Relaxed structures from a DFT study of RuO4 adsorbed on bare Mo(110)

They can include metastable forms and reference structures, such as a clean host or a free molecule. Learned potentials proposed many of the starting structures, and made any amorphous part.

A slab (Mo64O4Ru), relaxed in r2SCAN+rVV10 with the first 32 atoms held:
69
Lattice="10.8912 0 0 -3.6304 10.2683 0 0 0 24" pbc="T T F"
Mo 0.908 1.284 5
Mo 3.63 1.284 5
Mo 6.353 1.284 5
Mo 9.076 1.284 5
Mo 0 3.851 5
Mo 2.723 3.851 5
Mo 5.446 3.851 5
Mo 8.168 3.851 5
Mo -0.908 6.418 5
Mo 1.815 6.418 5
Mo 4.538 6.418 5
Mo 7.261 6.418 5
Mo -1.815 8.985 5
Mo 0.908 8.985 5
Mo 3.63 8.985 5
Mo 6.353 8.985 5
Mo 0 0 7.223
Mo 2.723 0 7.223
Mo 5.446 0 7.223
Mo 8.168 0 7.223
Mo -0.908 2.567 7.223
Mo 1.815 2.567 7.223
Mo 4.538 2.567 7.223
Mo 7.261 2.567 7.223
Mo -1.815 5.134 7.223
Mo 0.908 5.134 7.223
Mo 3.63 5.134 7.223
Mo 6.353 5.134 7.223
Mo -2.723 7.701 7.223
Mo 0 7.701 7.223
Mo 2.723 7.701 7.223
Mo 5.446 7.701 7.223
Mo 3.612 1.255 9.423
Mo 9.053 1.3 9.449
Mo -0.006 3.855 9.425
Mo 7.282 6.444 9.423
Mo -1.794 8.97 9.414
Mo 3.624 8.988 9.425
Mo 0.905 1.273 9.457
Mo 6.338 1.283 9.452
Mo 2.739 3.827 9.466
Mo 5.457 3.842 9.51
Mo 8.164 3.865 9.451
Mo -0.897 6.421 9.466
Mo 1.846 6.396 9.464
Mo 4.565 6.409 9.466
Mo 0.907 8.973 9.466
Mo 6.363 8.99 9.457
Mo -3.629 10.267 11.536
Mo -0.896 2.557 11.578
Mo 1.754 2.601 11.581
Mo -1.742 5.072 11.555
Mo 0.935 5.119 11.589
Mo -2.695 7.704 11.63
Mo -0.024 7.717 11.588
Mo 2.745 7.679 11.589
Mo 5.393 7.746 11.58
Mo -0.901 10.24 11.632
Mo 1.898 10.219 11.556
Mo 4.552 10.259 11.577
Mo 4.531 2.475 11.694
Mo 6.437 5.169 11.694
Mo 7.345 2.507 11.89
Mo 3.557 5.185 11.903
O 3.039 1.599 12.777
O 6.766 6.868 12.776
Ru 5.497 3.813 13.439
O 7.096 2.678 13.707
O 3.908 4.942 13.697

A slab (Mo64O4Ru), relaxed in rev-vdW-DF2 with the first 32 atoms held:
69
Lattice="10.9054 0 0 -3.6351 10.2817 0 0 0 24.0312" pbc="T T F"
Mo 0.909 1.286 5.007
Mo 3.635 1.286 5.007
Mo 6.361 1.286 5.007
Mo 9.088 1.286 5.007
Mo 0 3.856 5.007
Mo 2.727 3.856 5.007
Mo 5.453 3.856 5.007
Mo 8.179 3.856 5.007
Mo -0.909 6.426 5.007
Mo 1.817 6.426 5.007
Mo 4.544 6.426 5.007
Mo 7.27 6.426 5.007
Mo -1.817 8.997 5.007
Mo 0.909 8.997 5.007
Mo 3.635 8.997 5.007
Mo 6.361 8.997 5.007
Mo 0 0 7.232
Mo 2.727 0 7.232
Mo 5.453 0 7.232
Mo 8.179 0 7.232
Mo -0.909 2.57 7.232
Mo 1.817 2.57 7.232
Mo 4.544 2.57 7.232
Mo 7.27 2.57 7.232
Mo -1.817 5.141 7.232
Mo 0.909 5.141 7.232
Mo 3.635 5.141 7.232
Mo 6.361 5.141 7.232
Mo -2.727 7.711 7.232
Mo 0 7.711 7.232
Mo 2.727 7.711 7.232
Mo 5.453 7.711 7.232
Mo 4.536 6.393 9.445
Mo 6.39 9.014 9.445
Mo 0.926 1.287 9.462
Mo 3.632 1.288 9.472
Mo 6.353 1.289 9.454
Mo 9.096 1.276 9.482
Mo 0.01 3.848 9.466
Mo 2.731 3.839 9.462
Mo 5.453 3.847 9.469
Mo 8.178 3.845 9.463
Mo -0.899 6.431 9.463
Mo 1.829 6.422 9.482
Mo 7.278 6.421 9.479
Mo -1.809 8.999 9.469
Mo 0.902 9.002 9.453
Mo 3.634 8.997 9.469
Mo 8.112 0.03 11.63
Mo -0.887 2.547 11.595
Mo 1.837 2.557 11.608
Mo 4.552 2.615 11.601
Mo 7.279 2.579 11.614
Mo -1.733 5.081 11.599
Mo 0.938 5.128 11.595
Mo -0.006 7.7 11.614
Mo 5.48 7.692 11.551
Mo 2.676 7.765 11.63
Mo -0.949 10.259 11.601
Mo 1.832 10.272 11.598
Mo 6.48 5.11 11.669
Mo 3.703 5.185 11.673
Mo -2.658 7.609 11.669
Mo 7.251 10.203 11.673
O 4.043 6.928 12.949
O 5.721 9.302 12.949
O 6.716 6.817 12.979
Ru 5.4 7.749 14.313
O 5.323 7.804 15.971

A slab (Mo64O4Ru), relaxed in vdW-DF2 with the first 32 atoms held:
69
Lattice="11.1831 0 0 -3.7277 10.5435 0 0 0 24.6432" pbc="T T F"
Mo 0.932 1.318 5.134
Mo 3.727 1.318 5.134
Mo 6.523 1.318 5.134
Mo 9.319 1.318 5.134
Mo 0 3.954 5.134
Mo 2.796 3.954 5.134
Mo 5.592 3.954 5.134
Mo 8.387 3.954 5.134
Mo -0.932 6.59 5.134
Mo 1.864 6.59 5.134
Mo 4.66 6.59 5.134
Mo 7.456 6.59 5.134
Mo -1.864 9.226 5.134
Mo 0.932 9.226 5.134
Mo 3.727 9.226 5.134
Mo 6.523 9.226 5.134
Mo 0 0 7.417
Mo 2.796 0 7.417
Mo 5.592 0 7.417
Mo 8.387 0 7.417
Mo -0.932 2.636 7.417
Mo 1.864 2.636 7.417
Mo 4.66 2.636 7.417
Mo 7.456 2.636 7.417
Mo -1.864 5.272 7.417
Mo 0.932 5.272 7.417
Mo 3.727 5.272 7.417
Mo 6.523 5.272 7.417
Mo -2.796 7.907 7.417
Mo 0 7.907 7.417
Mo 2.796 7.907 7.417
Mo 5.592 7.907 7.417
Mo 0.95 1.319 9.705
Mo 3.724 1.32 9.716
Mo 6.514 1.322 9.696
Mo 9.328 1.307 9.73
Mo 0.011 3.946 9.71
Mo 2.8 3.936 9.705
Mo 5.593 3.944 9.715
Mo 8.384 3.942 9.707
Mo -0.922 6.596 9.707
Mo 1.876 6.585 9.73
Mo 4.653 6.554 9.691
Mo 7.467 6.581 9.725
Mo -1.854 9.227 9.715
Mo 0.925 9.233 9.696
Mo 3.725 9.227 9.716
Mo 6.555 9.243 9.691
Mo 5.625 7.884 11.83
Mo 8.303 0.044 11.931
Mo -0.905 2.609 11.89
Mo 1.883 2.622 11.908
Mo 7.462 2.647 11.914
Mo 4.663 2.693 11.899
Mo -1.772 5.207 11.896
Mo 0.966 5.255 11.89
Mo -0.009 7.898 11.913
Mo 2.726 7.973 11.931
Mo -0.985 10.521 11.899
Mo 1.886 10.528 11.898
Mo 6.651 5.231 11.975
Mo 3.8 5.305 11.977
Mo -2.715 7.8 11.975
Mo 7.448 10.464 11.977
O 6.887 6.991 13.291
O 4.135 7.116 13.252
O 5.852 9.545 13.252
Ru 5.539 7.945 14.687
O 5.469 7.995 16.371

A slab (Mo64O4Ru), relaxed in rev-vdW-DF2 with the first 32 atoms held:
69
Lattice="10.9054 0 0 -3.6351 10.2817 0 0 0 24.0312" pbc="T T F"
Mo 0.909 1.286 5.007
Mo 3.635 1.286 5.007
Mo 6.361 1.286 5.007
Mo 9.088 1.286 5.007
Mo 0 3.856 5.007
Mo 2.727 3.856 5.007
Mo 5.453 3.856 5.007
Mo 8.179 3.856 5.007
Mo -0.909 6.426 5.007
Mo 1.817 6.426 5.007
Mo 4.544 6.426 5.007
Mo 7.27 6.426 5.007
Mo -1.817 8.997 5.007
Mo 0.909 8.997 5.007
Mo 3.635 8.997 5.007
Mo 6.361 8.997 5.007
Mo 0 0 7.232
Mo 2.727 0 7.232
Mo 5.453 0 7.232
Mo 8.179 0 7.232
Mo -0.909 2.57 7.232
Mo 1.817 2.57 7.232
Mo 4.544 2.57 7.232
Mo 7.27 2.57 7.232
Mo -1.817 5.141 7.232
Mo 0.909 5.141 7.232
Mo 3.635 5.141 7.232
Mo 6.361 5.141 7.232
Mo -2.727 7.711 7.232
Mo 0 7.711 7.232
Mo 2.727 7.711 7.232
Mo 5.453 7.711 7.232
Mo -0.021 3.829 9.418
Mo -0.92 6.423 9.435
Mo 7.281 6.426 9.444
Mo 3.654 9.023 9.422
Mo 0.928 1.262 9.468
Mo 3.639 1.28 9.5
Mo 6.359 1.293 9.464
Mo 9.094 1.286 9.453
Mo 2.723 3.85 9.537
Mo 5.443 3.862 9.482
Mo 8.164 3.862 9.474
Mo 1.812 6.428 9.479
Mo 4.561 6.42 9.458
Mo -1.795 8.978 9.454
Mo 0.914 8.998 9.497
Mo 6.382 8.993 9.464
Mo 7.331 2.485 11.596
Mo 9.998 2.558 11.578
Mo 0.743 5.102 11.604
Mo 9.036 5.131 11.589
Mo -2.651 7.713 11.59
Mo 5.477 7.697 11.579
Mo 2.89 7.772 11.619
Mo -3.609 10.273 11.589
Mo 4.587 10.271 11.579
Mo 2.708 0.089 11.692
Mo 4.657 2.473 11.721
Mo 1.755 2.635 11.727
Mo 6.307 5.106 11.664
Mo 0.029 7.716 11.709
Mo 1.894 10.242 11.684
Mo 3.512 5.204 11.794
O 4.936 4.211 12.845
O 3.121 1.658 12.88
O 2.039 4.366 13.038
O 1.484 8.546 13.006
Ru 1.767 6.468 13.355

A slab (Mo64O4Ru), relaxed in vdW-DF2 with the first 32 atoms held:
69
Lattice="11.1831 0 0 -3.7277 10.5435 0 0 0 24.6432" pbc="T T F"
Mo 0.932 1.318 5.134
Mo 3.727 1.318 5.134
Mo 6.523 1.318 5.134
Mo 9.319 1.318 5.134
Mo 0 3.954 5.134
Mo 2.796 3.954 5.134
Mo 5.592 3.954 5.134
Mo 8.387 3.954 5.134
Mo -0.932 6.59 5.134
Mo 1.864 6.59 5.134
Mo 4.66 6.59 5.134
Mo 7.456 6.59 5.134
Mo -1.864 9.226 5.134
Mo 0.932 9.226 5.134
Mo 3.727 9.226 5.134
Mo 6.523 9.226 5.134
Mo 0 0 7.417
Mo 2.796 0 7.417
Mo 5.592 0 7.417
Mo 8.387 0 7.417
Mo -0.932 2.636 7.417
Mo 1.864 2.636 7.417
Mo 4.66 2.636 7.417
Mo 7.456 2.636 7.417
Mo -1.864 5.272 7.417
Mo 0.932 5.272 7.417
Mo 3.727 5.272 7.417
Mo 6.523 5.272 7.417
Mo -2.796 7.907 7.417
Mo 0 7.907 7.417
Mo 2.796 7.907 7.417
Mo 5.592 7.907 7.417
Mo 0.951 1.294 9.709
Mo 3.733 1.312 9.749
Mo 6.523 1.326 9.701
Mo 9.325 1.32 9.694
Mo -0.023 3.927 9.662
Mo 5.58 3.961 9.728
Mo 8.371 3.961 9.719
Mo -0.944 6.588 9.676
Mo 1.858 6.592 9.726
Mo 4.675 6.581 9.702
Mo 7.465 6.591 9.684
Mo -1.842 9.205 9.693
Mo 0.936 9.228 9.745
Mo 6.544 9.22 9.706
Mo 3.747 9.254 9.663
Mo 2.787 3.95 9.795
Mo 7.522 2.546 11.893
Mo -0.926 2.624 11.876
Mo 0.748 5.249 11.909
Mo 9.256 5.263 11.881
Mo -2.708 7.909 11.89
Mo 5.615 7.89 11.87
Mo 2.98 7.958 11.925
Mo -3.696 10.53 11.879
Mo 4.699 10.539 11.872
Mo 2.759 0.1 11.996
Mo 4.804 2.51 12.027
Mo 1.765 2.713 12.038
Mo 6.463 5.242 11.965
Mo -0.001 7.929 12.009
Mo 1.958 10.511 11.991
Mo 3.595 5.353 12.111
O 5.056 4.327 13.147
O 3.182 1.708 13.181
O 1.514 8.787 13.303
O 2.075 4.477 13.352
Ru 1.795 6.648 13.716
